Relaxed structures: Pm-3m Ni3Ge(110) on Ia-3 Sc2O3(110)

4 cells of Ni3Ge(110) on 1 of Sc2O3(110), with [1-1-2] along [1-1-1]; the film is strained by −1.2% and −1.2% in the plane and +1.2% along its normal. The learned potential PET-MAD placed the film on the substrate, for up to three pairs of terminations. DFT then relaxed up to 6 Å on each side of the interface, with the rest of the substrate held and the rest of the film rigid, and the same atoms of each slab alone.

The interface (20 Ge, 60 Ni, 72 O and 48 Sc atoms), relaxed in r2SCAN+rVV10:
200
Lattice="8.5228 0 0 -2.8409 8.0354 0 0 0 46.08" pbc="T T F"
O 5.066 3.939 6.88
O 7.678 1.97 6.961
O 3.161 1.71 7.113
Sc 1.154 2.233 7.134
O 2.603 6.439 7.095
Sc 7.046 3.997 7.303
Sc 1.405 8.003 7.316
O 0.702 4.106 7.442
Sc 4.493 5.791 7.469
O -1.932 6.009 7.463
Sc 4.391 2.844 8.473
O 0.416 7.025 8.709
O 5.226 0.878 8.767
O 0.933 1.186 8.789
Sc 1.641 5.304 8.783
Sc 7.297 1.265 8.866
O 3.645 4.728 9.012
O 4.749 7.262 9.027
O 6.461 3.25 9.07
Sc -1.66 7.117 9.116
O 3.503 2.229 10.347
O 0.826 4.019 10.273
Sc 4.036 0.143 10.41
Sc 1.421 2.01 10.647
O 6.346 5.679 10.557
Sc 4.25 6.023 10.631
O 2.167 6.352 10.672
O 7.85 1.783 10.872
Sc -1.213 3.865 10.871
O -0.802 8.019 10.942
Sc 1.623 4.879 12.094
O 4.864 0.724 12.184
O 4.864 7.308 12.179
Sc 4.059 2.727 12.342
O 3.78 4.787 12.252
Sc -1.623 6.744 12.342
O 6.095 3.15 12.432
O 1.902 2.818 12.501
O -0.413 5.013 12.506
Sc 6.9 1.148 12.591
O 1.902 5.987 13.834
Sc 4.059 6.17 13.834
O -0.671 7.935 13.76
O -0.413 2.155 14.008
Sc 4.261 0 14.082
Sc -1.421 4.018 14.082
O 6.095 5.88 14.156
Sc 1.623 1.865 14.33
O 3.78 2.048 14.331
O 6.353 0.101 14.404
Sc -1.218 6.888 15.573
O 6.095 3.023 15.658
O -0.413 4.885 15.732
O 3.78 5.217 15.663
Sc 7.305 1.291 15.822
Sc 1.623 5.309 15.822
O 1.902 3.248 15.912
O 0.818 0.727 15.986
O 0.818 7.311 15.98
Sc 4.059 3.157 16.07
O 3.659 8.032 17.239
Sc 6.9 4.161 17.313
O -2.17 6.255 17.313
O 3.512 1.679 17.488
Sc 1.421 2.009 17.561
O -0.671 2.338 17.635
Sc 4.261 6.027 17.561
O 2.17 5.798 17.81
Sc 1.623 7.892 17.81
O 4.864 4.021 17.884
Sc 7.305 0.861 19.053
O 2.023 3.291 19.138
O -0.818 4.742 19.143
O 0.939 0.77 19.211
Sc 4.059 2.727 19.301
Sc -1.623 6.744 19.301
O 0.413 7.168 19.391
O 5.269 0.995 19.465
Sc 1.218 5.165 19.55
O 4.743 6.836 19.46
O 5.01 3.917 20.719
O 7.584 1.969 20.793
Sc 1.218 2.152 20.793
Sc 4.261 0 21.041
Sc -1.421 4.018 21.041
O 2.428 6.173 20.967
O 3.254 1.862 21.115
Sc 4.464 5.883 21.289
O -1.902 6.066 21.289
O 0.671 4.119 21.363
Sc 4.468 2.864 22.525
O 0.945 1.167 22.592
O 0.408 7.047 22.624
O 5.27 0.856 22.693
Sc 7.301 1.272 22.746
Sc 1.631 5.315 22.769
O 6.502 3.292 22.917
O 3.651 4.734 22.933
O 4.734 7.257 22.859
Sc -1.638 7.166 23.003
O 3.513 2.204 24.237
O 0.845 4 24.176
Sc 4.058 0.122 24.292
O 6.33 5.709 24.416
Sc 1.424 1.996 24.487
Sc 4.228 5.995 24.549
O 2.159 6.353 24.58
O 7.869 1.759 24.696
Sc -1.222 3.881 24.739
O 2.023 0.001 24.872
Sc 1.604 4.824 25.956
O 4.837 0.721 26.149
O 3.695 4.733 26.079
O 4.856 7.267 26.078
Sc 4.04 2.718 26.203
O 6.102 3.099 26.155
Sc -1.657 6.767 26.162
Sc 6.857 1.093 26.329
O 1.868 2.744 26.33
O -0.392 5.155 26.253
Ni 3.544 4.97 28.018
Ni 4.91 7.105 28.021
Ni 4.877 0.946 28.095
Ni 0.653 1.036 28.127
Ni 6.268 3.05 28.073
Ni -0.669 5.039 28.115
Ni 2.039 3.007 28.168
Ni 0.669 7.021 28.151
Ge 2.783 1 29.244
Ge -0.097 3.021 29.239
Ge 5.652 5.069 29.17
Ge 2.814 6.986 29.191
Ni -1.475 7.055 29.222
Ni 7.038 1.04 29.255
Ni 4.192 2.983 29.314
Ni 1.419 5.038 29.307
Ni 4.932 0.97 30.511
Ni 6.33 3.044 30.507
Ni -0.774 5.027 30.515
Ni 3.548 5.022 30.487
Ni 4.917 7.032 30.478
Ni 0.65 1.007 30.563
Ni 2.056 3.019 30.552
Ni 0.642 7.031 30.566
Ni 2.794 1.012 31.769
Ge 7.044 1.011 31.765
Ni -0.068 3.019 31.776
Ge 4.208 3.011 31.771
Ge 1.374 5.024 31.771
Ni 5.632 5.035 31.766
Ge -1.48 7.034 31.765
Ni 2.796 7.016 31.752
Ni 0.659 1.007 33.041
Ni 4.926 1.005 33.022
Ni 2.076 3.018 33.039
Ni 6.33 3.016 33.024
Ni -0.76 5.032 33.027
Ni 3.497 5.019 33.02
Ni 0.661 7.035 33.04
Ni 4.918 7.041 33.016
Ge 2.788 1.007 34.284
Ni 7.049 1.007 34.284
Ge -0.053 3.016 34.284
Ni 4.208 3.016 34.284
Ni 1.367 5.025 34.284
Ge 5.628 5.025 34.284
Ni -1.474 7.034 34.284
Ge 2.788 7.034 34.284
Ni 0.657 1.008 35.536
Ni 4.919 1.008 35.538
Ni 2.078 3.017 35.538
Ni 6.339 3.017 35.536
Ni -0.763 5.026 35.538
Ni 3.498 5.026 35.536
Ni 0.657 7.035 35.536
Ni 4.919 7.035 35.538
Ni 2.788 1.008 36.778
Ge 7.05 1.007 36.785
Ni -0.053 3.016 36.778
Ge 4.209 3.016 36.785
Ge 1.368 5.025 36.785
Ni 5.629 5.025 36.778
Ge -1.473 7.034 36.785
Ni 2.788 7.034 36.778
Ni 0.66 1.013 38.077
Ni 4.915 1.002 38.077
Ni 2.074 3.011 38.077
Ni 6.342 3.022 38.077
Ni -0.767 5.02 38.077
Ni 3.501 5.031 38.077
Ni 0.66 7.04 38.077
Ni 4.915 7.029 38.077
Ge 2.788 1.008 39.233
Ni 7.049 1.009 39.229
Ge -0.053 3.017 39.233
Ni 4.208 3.018 39.229
Ni 1.367 5.027 39.229
Ge 5.629 5.026 39.233
Ni -1.474 7.035 39.229
Ge 2.788 7.035 39.233

The strained slab of Pm-3m Ni3Ge(110) alone (20 Ge and 60 Ni atoms), relaxed in r2SCAN+rVV10:
80
Lattice="8.5228 0 0 -2.8409 8.0354 0 0 0 25.6" pbc="T T F"
Ni 0.625 0.957 7.234
Ni 4.909 0.988 7.234
Ni 2.068 2.997 7.234
Ni 6.307 2.966 7.234
Ni -0.773 5.005 7.234
Ni 3.466 4.975 7.234
Ni 0.625 6.984 7.234
Ni 4.909 7.014 7.234
Ge 2.767 0.972 8.268
Ge -0.074 2.981 8.268
Ge 5.608 4.99 8.268
Ge 2.767 6.999 8.268
Ni 7.028 0.972 8.38
Ni 4.187 2.981 8.38
Ni 1.346 4.99 8.38
Ni -1.495 6.999 8.38
Ni 0.639 0.976 9.65
Ni 4.894 0.967 9.651
Ni 2.053 2.976 9.651
Ni 6.321 2.985 9.65
Ni -0.788 4.985 9.651
Ni 3.48 4.994 9.65
Ni 0.639 7.003 9.65
Ni 4.894 6.994 9.651
Ni 2.766 0.971 10.865
Ge 7.027 0.971 10.879
Ni -0.075 2.98 10.865
Ge 4.187 2.98 10.879
Ge 1.346 4.989 10.879
Ni 5.607 4.989 10.865
Ge -1.495 6.998 10.879
Ni 2.766 6.998 10.865
Ni 0.634 0.97 12.144
Ni 4.897 0.972 12.145
Ni 2.056 2.981 12.145
Ni 6.316 2.978 12.144
Ni -0.785 4.99 12.145
Ni 3.475 4.987 12.144
Ni 0.634 6.996 12.144
Ni 4.897 6.998 12.145
Ge 2.766 0.971 13.393
Ni 7.027 0.971 13.393
Ge -0.075 2.98 13.393
Ni 4.186 2.98 13.393
Ni 1.345 4.988 13.393
Ge 5.607 4.988 13.393
Ni -1.496 6.997 13.393
Ge 2.766 6.997 13.393
Ni 0.635 0.972 14.645
Ni 4.897 0.972 14.647
Ni 2.056 2.981 14.647
Ni 6.317 2.981 14.645
Ni -0.785 4.99 14.647
Ni 3.476 4.99 14.645
Ni 0.635 6.998 14.645
Ni 4.897 6.998 14.647
Ni 2.767 0.971 15.886
Ge 7.028 0.971 15.893
Ni -0.074 2.98 15.886
Ge 4.187 2.98 15.893
Ge 1.347 4.989 15.893
Ni 5.608 4.989 15.886
Ge -1.494 6.998 15.893
Ni 2.767 6.998 15.886
Ni 0.638 0.977 17.185
Ni 4.893 0.966 17.186
Ni 2.052 2.975 17.186
Ni 6.32 2.986 17.185
Ni -0.789 4.984 17.186
Ni 3.479 4.994 17.185
Ni 0.638 7.003 17.185
Ni 4.893 6.993 17.186
Ge 2.766 0.972 18.341
Ni 7.028 0.973 18.338
Ge -0.075 2.981 18.341
Ni 4.187 2.982 18.338
Ni 1.346 4.99 18.338
Ge 5.607 4.989 18.341
Ni -1.495 6.999 18.338
Ge 2.766 6.998 18.341

The interface (20 Ge, 60 Ni, 72 O and 48 Sc atoms), relaxed in r2SCAN+rVV10:
200
Lattice="8.5228 0 0 -2.8409 8.0354 0 0 0 46.08" pbc="T T F"
O 0.315 6.831 6.947
O 5.252 0.991 7.037
O 0.885 1.275 6.952
Sc 4.626 2.942 7.069
O 3.568 4.7 7.11
Sc 1.642 5.369 7.23
Sc 7.327 1.28 7.253
O 6.525 3.292 7.265
O 4.826 7.355 7.309
Sc -1.615 7.319 7.397
O 0.819 4.048 8.432
Sc 4.08 0.155 8.451
O 3.53 2.274 8.591
O 6.374 5.714 8.741
Sc 4.32 6.022 8.691
Sc 1.431 2.044 8.755
O 2.201 6.366 8.858
O 2.016 0.049 9.111
O -0.637 1.825 9.121
Sc -1.215 3.912 9.052
Sc 1.647 4.875 10.323
O 4.854 0.717 10.353
O 3.778 4.79 10.44
O 4.861 7.302 10.37
Sc -1.639 6.75 10.541
Sc 4.061 2.735 10.566
O 6.09 3.157 10.623
O 1.902 2.85 10.699
O -0.4 5.02 10.698
Sc 6.887 1.134 10.79
O -0.671 7.935 11.935
O 1.902 5.987 12.009
Sc 4.059 6.17 12.009
O -0.413 2.155 12.183
Sc 4.261 0 12.257
Sc -1.421 4.018 12.257
O 6.095 5.88 12.331
Sc 1.623 1.865 12.505
O 3.78 2.048 12.505
O 6.353 0.101 12.579
Sc -1.218 6.888 13.749
O 6.095 3.023 13.833
O 3.78 5.217 13.838
O -0.413 4.885 13.907
Sc 7.305 1.291 13.997
Sc 1.623 5.309 13.997
O 1.902 3.248 14.087
O 0.818 0.727 14.161
Sc 4.059 3.157 14.245
O 0.818 7.311 14.155
O 3.659 8.032 15.414
Sc 6.9 4.161 15.488
O -2.17 6.255 15.488
O 3.512 1.679 15.663
Sc 1.421 2.009 15.737
Sc 4.261 6.027 15.737
O -0.671 2.338 15.81
O 2.17 5.798 15.985
Sc 1.623 7.892 15.985
O 4.864 4.021 16.059
Sc 7.305 0.861 17.228
O 2.023 3.291 17.313
O -0.818 4.742 17.318
O 0.939 0.77 17.386
Sc 4.059 2.727 17.476
Sc -1.623 6.744 17.476
O 5.269 0.995 17.64
O 4.743 6.836 17.635
O 0.413 7.168 17.566
Sc 1.218 5.165 17.725
O 5.01 3.917 18.894
O 7.584 1.969 18.968
Sc 1.218 2.152 18.968
O 2.428 6.173 19.142
Sc 4.261 0 19.216
Sc -1.421 4.018 19.216
O 3.254 1.862 19.29
O 0.671 4.119 19.538
Sc 4.464 5.883 19.464
O -1.902 6.066 19.464
Sc 4.464 2.87 20.707
O 0.939 1.2 20.797
O 0.413 7.04 20.792
O 5.269 0.867 20.866
Sc 7.305 1.291 20.956
Sc 1.623 5.309 20.956
O 4.743 7.266 21.046
O 6.5 3.294 21.114
O 3.659 4.745 21.119
Sc -1.623 7.174 21.204
Sc 4.044 0.147 22.432
O 3.501 2.239 22.415
O 0.812 4.033 22.366
O 6.367 5.705 22.626
Sc 1.42 2.017 22.667
Sc 4.269 6.025 22.678
O 2.172 6.368 22.763
O 7.859 1.786 22.917
Sc -1.204 3.885 22.914
O 2.016 0.008 23.045
O 4.823 0.741 24.24
Sc 1.639 4.905 24.197
O 3.766 4.801 24.304
O 4.873 7.291 24.256
Sc 4.071 2.761 24.401
O 1.901 2.846 24.53
O 6.126 3.149 24.504
Sc -1.625 6.748 24.486
Sc 6.882 1.133 24.644
O -0.395 5.021 24.603
O 1.92 6.002 25.941
Sc 4.05 6.195 25.871
O -0.425 2.081 26.02
O -0.745 7.977 25.951
Sc 4.246 0.016 26.116
Sc -1.338 3.986 26.082
O 6.013 5.68 26.111
O 6.296 0.082 26.308
Sc 1.608 1.909 26.291
O 3.78 2.134 26.314
Ni 7.8 1.881 27.95
Ni 2.01 5.835 27.878
Ni -0.779 7.834 27.942
Ni 4.869 3.783 28.038
Ni 6.208 5.801 27.99
Ni 3.538 1.798 28.146
Ni 0.645 3.854 28.139
Ni 3.477 7.858 28.134
Ge 2.751 3.832 29.145
Ge -0.133 5.845 29.09
Ge 5.616 7.848 29.118
Ni 1.361 1.813 29.219
Ge 5.651 1.82 29.201
Ni 7.008 3.827 29.181
Ni 4.124 5.796 29.205
Ni 1.321 7.801 29.247
Ni 7.717 1.76 30.414
Ni 1.981 5.766 30.381
Ni 6.288 5.84 30.425
Ni -0.827 7.817 30.418
Ni 3.471 1.8 30.504
Ni 0.58 3.779 30.542
Ni 4.883 3.807 30.485
Ni 3.458 7.794 30.502
Ge 1.33 1.792 31.713
Ni 5.6 1.792 31.716
Ni 2.741 3.812 31.699
Ge 7 3.81 31.699
Ni -0.107 5.823 31.686
Ge 4.159 5.812 31.697
Ge 1.324 7.816 31.703
Ni 5.591 7.823 31.707
Ni 2.038 5.826 32.939
Ni 3.453 1.793 32.978
Ni 7.729 1.809 32.95
Ni 0.619 3.821 32.998
Ni 4.872 3.805 32.975
Ni 6.292 5.806 32.956
Ni -0.802 7.823 32.957
Ni 3.46 7.823 32.984
Ni 1.323 1.794 34.222
Ge 5.584 1.794 34.222
Ge 2.743 3.803 34.222
Ni 7.004 3.803 34.222
Ge -0.098 5.812 34.222
Ni 4.163 5.812 34.222
Ni 1.323 7.821 34.222
Ge 5.584 7.821 34.222
Ni 3.453 1.796 35.474
Ni 7.715 1.796 35.476
Ni 0.612 3.804 35.474
Ni 4.874 3.804 35.476
Ni 2.033 5.813 35.476
Ni 6.294 5.813 35.474
Ni -0.808 7.822 35.476
Ni 3.453 7.822 35.474
Ge 1.324 1.795 36.722
Ni 5.585 1.795 36.715
Ni 2.744 3.804 36.715
Ge 7.006 3.804 36.722
Ni -0.097 5.813 36.715
Ge 4.165 5.812 36.722
Ge 1.324 7.821 36.722
Ni 5.585 7.821 36.715
Ni 3.457 1.8 38.014
Ni 7.711 1.79 38.014
Ni 0.616 3.809 38.014
Ni 4.871 3.799 38.014
Ni 2.03 5.808 38.014
Ni 6.297 5.818 38.014
Ni -0.811 7.816 38.014
Ni 3.457 7.827 38.014
Ni 1.323 1.796 39.167
Ge 5.584 1.796 39.17
Ge 2.743 3.804 39.17
Ni 7.005 3.805 39.167
Ge -0.098 5.813 39.17
Ni 4.164 5.814 39.167
Ni 1.323 7.823 39.167
Ge 5.584 7.822 39.17

The interface (20 Ge, 60 Ni, 72 O and 48 Sc atoms), relaxed in r2SCAN+rVV10:
200
Lattice="8.5228 0 0 -2.8409 8.0354 0 0 0 46.08" pbc="T T F"
O 5.066 3.939 6.838
O 7.678 1.97 6.92
O 3.161 1.71 7.071
Sc 1.154 2.233 7.092
O 2.603 6.439 7.053
Sc 7.046 3.997 7.261
Sc 1.405 8.003 7.274
O 0.702 4.106 7.401
Sc 4.493 5.791 7.427
O -1.932 6.009 7.421
Sc 4.391 2.844 8.432
O 5.226 0.878 8.725
O 0.933 1.186 8.747
Sc 1.641 5.304 8.742
O 0.416 7.025 8.667
Sc 7.297 1.265 8.824
O 6.461 3.25 9.028
O 3.645 4.728 8.971
O 4.749 7.262 8.985
Sc -1.66 7.117 9.074
O 0.826 4.019 10.231
O 3.503 2.229 10.305
Sc 4.036 0.143 10.368
O 6.346 5.679 10.515
Sc 1.421 2.01 10.606
Sc 4.25 6.023 10.59
O 2.167 6.352 10.63
O 7.85 1.783 10.83
Sc -1.213 3.865 10.829
O -0.802 8.019 10.9
O 4.864 0.724 12.142
Sc 1.623 4.879 12.052
O 4.864 7.308 12.137
O 3.78 4.787 12.211
Sc 4.059 2.727 12.301
Sc -1.623 6.744 12.301
O 6.095 3.15 12.391
Sc 6.9 1.148 12.549
O 1.902 2.818 12.459
O -0.413 5.013 12.464
O -0.671 7.935 13.718
O 1.902 5.987 13.792
Sc 4.059 6.17 13.792
Sc 4.261 0 14.04
O -0.413 2.155 13.967
Sc -1.421 4.018 14.04
O 6.095 5.88 14.114
Sc 1.623 1.865 14.289
O 3.78 2.048 14.289
O 6.353 0.101 14.362
Sc -1.218 6.888 15.532
O 6.095 3.023 15.616
O 3.78 5.217 15.622
O -0.413 4.885 15.69
Sc 7.305 1.291 15.78
Sc 1.623 5.309 15.78
O 0.818 0.727 15.944
O 1.902 3.248 15.87
O 0.818 7.311 15.938
Sc 4.059 3.157 16.028
O 3.659 8.032 17.198
Sc 6.9 4.161 17.271
O -2.17 6.255 17.271
O 3.512 1.679 17.446
Sc 1.421 2.009 17.52
Sc 4.261 6.027 17.52
O -0.671 2.338 17.593
O 4.864 4.021 17.842
O 2.17 5.798 17.768
Sc 1.623 7.892 17.768
Sc 7.305 0.861 19.011
O 2.023 3.291 19.096
O -0.818 4.742 19.101
O 0.939 0.77 19.17
Sc 4.059 2.727 19.259
Sc -1.623 6.744 19.259
O 0.413 7.168 19.349
O 5.269 0.995 19.423
O 4.743 6.836 19.418
Sc 1.218 5.165 19.508
O 5.01 3.917 20.677
O 7.584 1.969 20.751
Sc 1.218 2.152 20.751
O 2.428 6.173 20.925
Sc 4.261 0 20.999
Sc -1.421 4.018 20.999
O 3.254 1.862 21.073
Sc 4.464 5.883 21.247
O -1.902 6.066 21.248
O 0.671 4.119 21.321
Sc 4.471 2.866 22.473
O 5.276 0.854 22.637
O 0.943 1.167 22.556
O 0.409 7.045 22.582
Sc 7.303 1.28 22.713
Sc 1.635 5.315 22.727
O 4.735 7.26 22.822
O 6.5 3.287 22.879
O 3.657 4.738 22.9
Sc -1.634 7.165 22.965
O 0.837 4.001 24.116
Sc 4.069 0.129 24.235
O 3.512 2.204 24.169
Sc 1.434 2.005 24.441
O 6.324 5.692 24.361
Sc 4.236 6.021 24.505
O 2.163 6.347 24.552
O 7.868 1.782 24.681
Sc -1.2 3.882 24.696
O 2.032 0.002 24.853
Sc 1.574 4.82 25.922
O 4.914 0.801 26.015
O 4.894 7.279 26.013
Sc 4.029 2.698 26.145
O 3.743 4.788 26.136
Sc -1.647 6.72 26.113
O 1.949 2.829 26.234
O -0.396 5.123 26.182
Sc 6.865 1.03 26.3
O 6.164 3.148 26.252
Ni 4.875 1.026 28.132
Ge 3.697 5.139 28.124
Ni 5.03 7.191 28.067
Ni 2.129 3.025 28.175
Ge 6.425 3.269 28.168
Ni -0.584 5.168 28.151
Ge 0.74 1.116 28.344
Ge 0.762 7.141 28.333
Ni 7.068 1.214 29.238
Ni 4.33 3.144 29.272
Ni 1.584 5.125 29.287
Ni 5.72 5.152 29.332
Ni 2.93 7.112 29.349
Ni 2.859 1.1 29.446
Ni -0.003 3.139 29.386
Ni -1.383 7.145 29.359
Ge 5.013 1.117 30.598
Ge 2.174 3.134 30.61
Ge -0.65 5.13 30.605
Ge 5.003 7.164 30.584
Ni 0.712 1.111 30.697
Ni 6.413 3.139 30.674
Ni 3.621 5.125 30.671
Ni 0.765 7.117 30.69
Ni 2.874 1.109 31.919
Ni 7.117 1.111 31.87
Ni 0.038 3.12 31.911
Ni 4.29 3.108 31.886
Ni 1.466 5.115 31.881
Ni 5.733 5.144 31.897
Ni -1.381 7.136 31.893
Ni 2.882 7.138 31.895
Ni 5.01 1.112 33.149
Ni -0.663 5.134 33.147
Ni 5.011 7.147 33.14
Ge 0.744 1.115 33.184
Ni 2.171 3.123 33.152
Ge 6.428 3.126 33.158
Ge 3.597 5.13 33.157
Ge 0.754 7.137 33.181
Ni 2.881 1.114 34.414
Ni 7.143 1.114 34.414
Ni 0.04 3.123 34.414
Ni 4.302 3.123 34.414
Ni 1.461 5.132 34.414
Ni 5.722 5.132 34.414
Ni -1.38 7.141 34.414
Ni 2.881 7.141 34.414
Ni 0.751 1.115 35.68
Ge 5.013 1.115 35.66
Ge 2.172 3.123 35.66
Ni 6.433 3.123 35.68
Ge -0.669 5.132 35.66
Ni 3.592 5.132 35.68
Ni 0.751 7.141 35.68
Ge 5.013 7.141 35.66
Ni 2.88 1.111 36.891
Ni 7.146 1.119 36.89
Ni 0.039 3.12 36.891
Ni 4.305 3.128 36.89
Ni 1.464 5.137 36.89
Ni 5.721 5.129 36.891
Ni -1.377 7.146 36.89
Ni 2.88 7.138 36.891
Ni 5.014 1.115 38.15
Ni 2.173 3.124 38.15
Ni -0.668 5.133 38.15
Ni 5.014 7.142 38.15
Ge 0.752 1.116 38.254
Ge 6.434 3.125 38.254
Ge 3.593 5.134 38.254
Ge 0.752 7.143 38.254
Ni 2.892 1.128 39.296
Ni 7.138 1.107 39.296
Ni 0.051 3.137 39.296
Ni 4.297 3.116 39.296
Ni 1.456 5.125 39.296
Ni 5.733 5.146 39.296
Ni -1.385 7.133 39.296
Ni 2.892 7.155 39.296

The strained slab of Pm-3m Ni3Ge(110) alone (20 Ge and 60 Ni atoms), relaxed in r2SCAN+rVV10:
80
Lattice="8.5228 0 0 -2.8409 8.0354 0 0 0 25.6" pbc="T T F"
Ni 5 1.094 7.239
Ni 2.159 3.103 7.239
Ni -0.682 5.112 7.239
Ni 5 7.121 7.239
Ge 0.739 1.094 7.257
Ge 6.421 3.103 7.257
Ge 3.58 5.112 7.257
Ge 0.739 7.121 7.257
Ni 2.866 1.088 8.393
Ni 7.135 1.099 8.394
Ni 0.025 3.097 8.393
Ni 4.294 3.108 8.394
Ni 1.453 5.117 8.394
Ni 5.707 5.106 8.393
Ni -1.388 7.126 8.394
Ni 2.866 7.115 8.393
Ni 0.739 1.094 9.707
Ge 5 1.094 9.701
Ge 2.159 3.103 9.701
Ni 6.421 3.103 9.707
Ge -0.682 5.112 9.701
Ni 3.58 5.112 9.707
Ni 0.739 7.121 9.707
Ge 5 7.121 9.701
Ni 2.87 1.095 10.941
Ni 7.13 1.093 10.941
Ni 0.029 3.103 10.941
Ni 4.29 3.102 10.941
Ni 1.449 5.111 10.941
Ni 5.711 5.112 10.941
Ni -1.392 7.12 10.941
Ni 2.87 7.121 10.941
Ge 0.739 1.094 12.223
Ni 5 1.094 12.198
Ni 2.159 3.103 12.198
Ge 6.421 3.103 12.223
Ni -0.682 5.111 12.198
Ge 3.58 5.111 12.223
Ge 0.739 7.12 12.223
Ni 5 7.12 12.198
Ni 2.869 1.093 13.46
Ni 7.13 1.093 13.46
Ni 0.028 3.102 13.46
Ni 4.29 3.102 13.46
Ni 1.449 5.111 13.46
Ni 5.71 5.111 13.46
Ni -1.392 7.12 13.46
Ni 2.869 7.12 13.46
Ni 0.739 1.094 14.725
Ge 5.001 1.094 14.706
Ge 2.16 3.103 14.706
Ni 6.421 3.103 14.725
Ge -0.681 5.112 14.706
Ni 3.58 5.112 14.725
Ni 0.739 7.12 14.725
Ge 5.001 7.12 14.706
Ni 2.868 1.091 15.936
Ni 7.134 1.098 15.936
Ni 0.027 3.099 15.936
Ni 4.293 3.107 15.936
Ni 1.452 5.116 15.936
Ni 5.709 5.108 15.936
Ni -1.389 7.125 15.936
Ni 2.868 7.117 15.936
Ni 5.002 1.095 17.195
Ni 2.161 3.104 17.195
Ni -0.68 5.112 17.195
Ni 5.002 7.121 17.195
Ge 0.74 1.095 17.299
Ge 6.422 3.104 17.299
Ge 3.581 5.113 17.299
Ge 0.74 7.122 17.299
Ni 2.88 1.107 18.342
Ni 7.126 1.086 18.341
Ni 0.039 3.116 18.342
Ni 4.285 3.095 18.341
Ni 1.444 5.104 18.341
Ni 5.721 5.125 18.342
Ni -1.397 7.113 18.341
Ni 2.88 7.134 18.342
